Relaxed surfaces of UTh2Gd2O10 (R-3m)

Miller indices refer to the conventional cell with roughly a = 3.9 Å, c = 46.9 Å. A slab's termination, or an adsorbate's site, needn't be the most stable one. Unless it was free, the lattice is the bulk crystal's, which may come from another functional.

A (0001) slab (4 Gd, 20 O, 4 Th and 2 U atoms), relaxed in r2SCAN:
30
Lattice="3.9066 0 0 0 6.7665 0 0 0 29.6381" pbc="T T F"
O 0 0 7.872
O 1.953 3.383 7.872
Th 1.953 1.128 8.662
Th 0 4.511 8.662
O 0 2.255 9.471
O 1.953 5.639 9.471
O 1.953 1.128 11.095
O 0 4.511 11.095
Gd 0 2.255 11.712
Gd 1.953 5.639 11.712
O 0 0 12.865
O 1.953 3.383 12.865
O 0 2.255 14.283
O 1.953 5.639 14.283
U 0 0 14.819
U 1.953 3.383 14.819
O 1.953 1.128 15.356
O 0 4.511 15.356
O 0 0 16.773
O 1.953 3.383 16.773
Gd 1.953 1.128 17.926
Gd 0 4.511 17.926
O 0 2.255 18.543
O 1.953 5.639 18.543
O 1.953 1.128 20.167
O 0 4.511 20.167
Th 0 2.255 20.976
Th 1.953 5.639 20.976
O 0 0 21.766
O 1.953 3.384 21.766

A (01-15) slab (8 Gd, 40 O, 8 Th and 4 U atoms), relaxed in r2SCAN:
60
Lattice="3.9066 0 0 -1.9533 16.626 0 0 0 26.9238" pbc="T T F"
O 0 1.873 7.864
O 0 8.945 7.874
O 1.953 5.457 7.979
O 1.953 12.358 7.966
O 0 15.984 7.971
Th 1.953 7.765 8.642
U 1.953 1.124 8.73
Gd 0 4.518 8.686
Th 0 11.185 8.693
Gd 1.953 14.416 8.863
O 1.953 2.942 9.379
O 0 6.668 9.465
O 1.953 10.055 9.491
O 0 13.554 9.611
O 0 0.159 9.665
O 1.953 0.874 11.04
O 0 4.287 10.978
O 1.953 7.771 11.013
O 0 11.186 11.051
O 1.953 14.726 11.254
Gd 1.953 3.326 11.844
Th 0 6.602 11.824
Th 1.953 10.042 11.885
Gd 0 13.305 11.932
U 1.953 16.62 11.887
O 0 1.866 12.521
O 1.953 5.475 12.621
O 0 8.888 12.665
O 1.953 12.327 12.755
O 0 15.703 12.769
O 1.953 3.152 14.169
O 1.953 16.402 14.155
O 0 6.59 14.259
O 1.953 10.003 14.303
O 0 13.612 14.403
Gd 0 2.174 14.991
Th 1.953 5.437 15.039
U 0 15.485 15.037
Th 0 8.877 15.1
Gd 1.953 12.153 15.08
O 1.953 0.753 15.669
O 0 4.293 15.873
O 1.953 7.707 15.911
O 0 11.191 15.946
O 1.953 14.605 15.883
O 0 1.924 17.312
O 0 15.319 17.258
O 1.953 5.424 17.433
O 0 8.811 17.459
O 1.953 12.537 17.545
Gd 1.953 1.062 18.061
Th 0 4.294 18.23
Gd 0 10.96 18.237
U 1.953 14.354 18.193
Th 1.953 7.714 18.282
O 1.953 10.022 18.945
O 1.953 3.121 18.958
O 0 6.533 19.05
O 1.953 16.121 18.953
O 0 13.606 19.06

A (01-18) slab (16 Gd, 80 O, 16 Th and 8 U atoms), relaxed in r2SCAN:
120
Lattice="7.8133 0 0 3.9066 18.0562 0 0 0 27.8342" pbc="T T F"
O 1.953 2.98 7.815
O 5.859 2.98 7.815
Th 3.906 1.701 8.44
Th 7.813 1.701 8.44
O 3.903 6.345 8.545
O 7.81 6.345 8.545
O 1.953 0.451 8.78
O 5.86 0.451 8.78
O 1.966 8.864 8.91
O 5.873 8.864 8.91
Gd 1.953 4.745 9.121
Gd 5.859 4.745 9.121
U 3.903 7.95 9.626
U 7.81 7.95 9.626
O 3.909 12.214 9.604
O 7.816 12.214 9.604
O 3.906 3.658 9.69
O 7.813 3.658 9.69
O 5.861 15.552 10.063
O 9.767 15.552 10.063
Gd 5.863 11.188 10.184
Gd 9.77 11.188 10.184
O 1.949 6.851 10.342
O 5.856 6.851 10.342
O 3.907 1.039 10.606
O 7.813 1.039 10.606
O 3.911 9.584 10.622
O 7.818 9.584 10.622
Th 3.908 14.334 10.652
Th 7.814 14.334 10.652
Th 5.86 17.685 11.074
Th 9.767 17.685 11.074
O 5.861 13.123 11.33
O 9.768 13.123 11.33
O 1.953 4.513 11.499
O 5.86 4.513 11.499
O 3.907 16.534 11.749
O 7.813 16.534 11.749
O 3.904 7.24 11.823
O 7.811 7.24 11.823
Gd 3.907 2.92 11.929
Gd 7.813 2.92 11.929
O 5.861 10.579 12.436
O 9.768 10.579 12.436
O 1.953 1.844 12.484
O 5.86 1.844 12.484
U 1.952 6.232 12.496
U 5.858 6.232 12.496
O 3.907 14.014 13.001
O 7.814 14.014 13.001
Gd 3.907 9.534 13.137
Gd 7.814 9.534 13.137
O 3.907 5.157 13.176
O 7.813 5.157 13.176
O 1.952 7.947 13.471
O 5.859 7.947 13.471
O 5.859 17.314 13.551
O 9.766 17.314 13.551
Th 5.86 12.709 13.66
Th 9.767 12.709 13.66
Th 3.906 16.103 14.175
Th 7.813 16.103 14.175
O 3.907 11.497 14.283
O 7.814 11.497 14.283
O 3.908 2.808 14.363
O 7.815 2.808 14.363
Gd 1.953 1.221 14.697
Gd 5.859 1.221 14.697
O 1.953 5.598 14.658
O 5.86 5.598 14.658
O 5.859 14.797 14.833
O 9.766 14.797 14.833
U 3.908 4.523 15.338
U 7.815 4.523 15.338
O 3.906 8.911 15.35
O 7.813 8.911 15.35
O 3.905 0.176 15.398
O 7.812 0.176 15.398
Gd 1.953 7.835 15.905
Gd 5.86 7.835 15.905
O 1.956 3.515 16.011
O 5.863 3.515 16.011
O 5.86 12.277 16.086
O 9.766 12.277 16.086
O 3.907 6.242 16.336
O 7.814 6.242 16.336
O 3.905 15.688 16.505
O 7.812 15.688 16.505
Th 3.907 11.126 16.76
Th 7.813 11.126 16.76
O 1.949 1.172 17.212
O 5.855 1.172 17.212
O 5.86 9.716 17.228
O 9.767 9.716 17.228
Th 5.859 14.477 17.182
Th 9.766 14.477 17.182
O 3.91 3.904 17.493
O 7.817 3.904 17.493
Gd 3.904 17.623 17.65
Gd 7.81 17.623 17.65
O 3.906 13.259 17.771
O 7.813 13.259 17.771
O 1.954 7.097 18.145
O 5.861 7.097 18.145
U 1.957 2.805 18.208
U 5.863 2.805 18.208
O 5.858 16.598 18.23
O 9.764 16.598 18.23
Gd 3.907 6.01 18.713
Gd 7.814 6.01 18.713
O 3.894 1.891 18.924
O 7.8 1.891 18.924
O 3.907 10.304 19.054
O 7.814 10.304 19.054
O 1.957 4.411 19.289
O 5.863 4.411 19.289
Th 5.86 9.055 19.394
Th 9.767 9.055 19.394
O 3.907 7.776 20.019
O 7.814 7.776 20.019
